Relaxed surfaces of SrBi2Te4 (R-3m)

Miller indices refer to the conventional cell with roughly a = 4.5 Å, c = 41.9 Å. A slab's termination, or an adsorbate's site, needn't be the most stable one. Unless it was free, the lattice is the bulk crystal's, which may come from another functional.

A (0001) slab (2 Bi, 1 Sr and 4 Te atoms), relaxed in PBEsol:
7
Lattice="4.4589 0 0 -2.2294 3.8615 0 0 0 26.759" pbc="T T F"
Te 0 0 7.722
Bi 0 2.574 9.367
Te 2.229 1.287 11.375
Sr 0 0 13.379
Te 0 2.574 15.384
Bi 2.229 1.287 17.392
Te 0 0 19.037
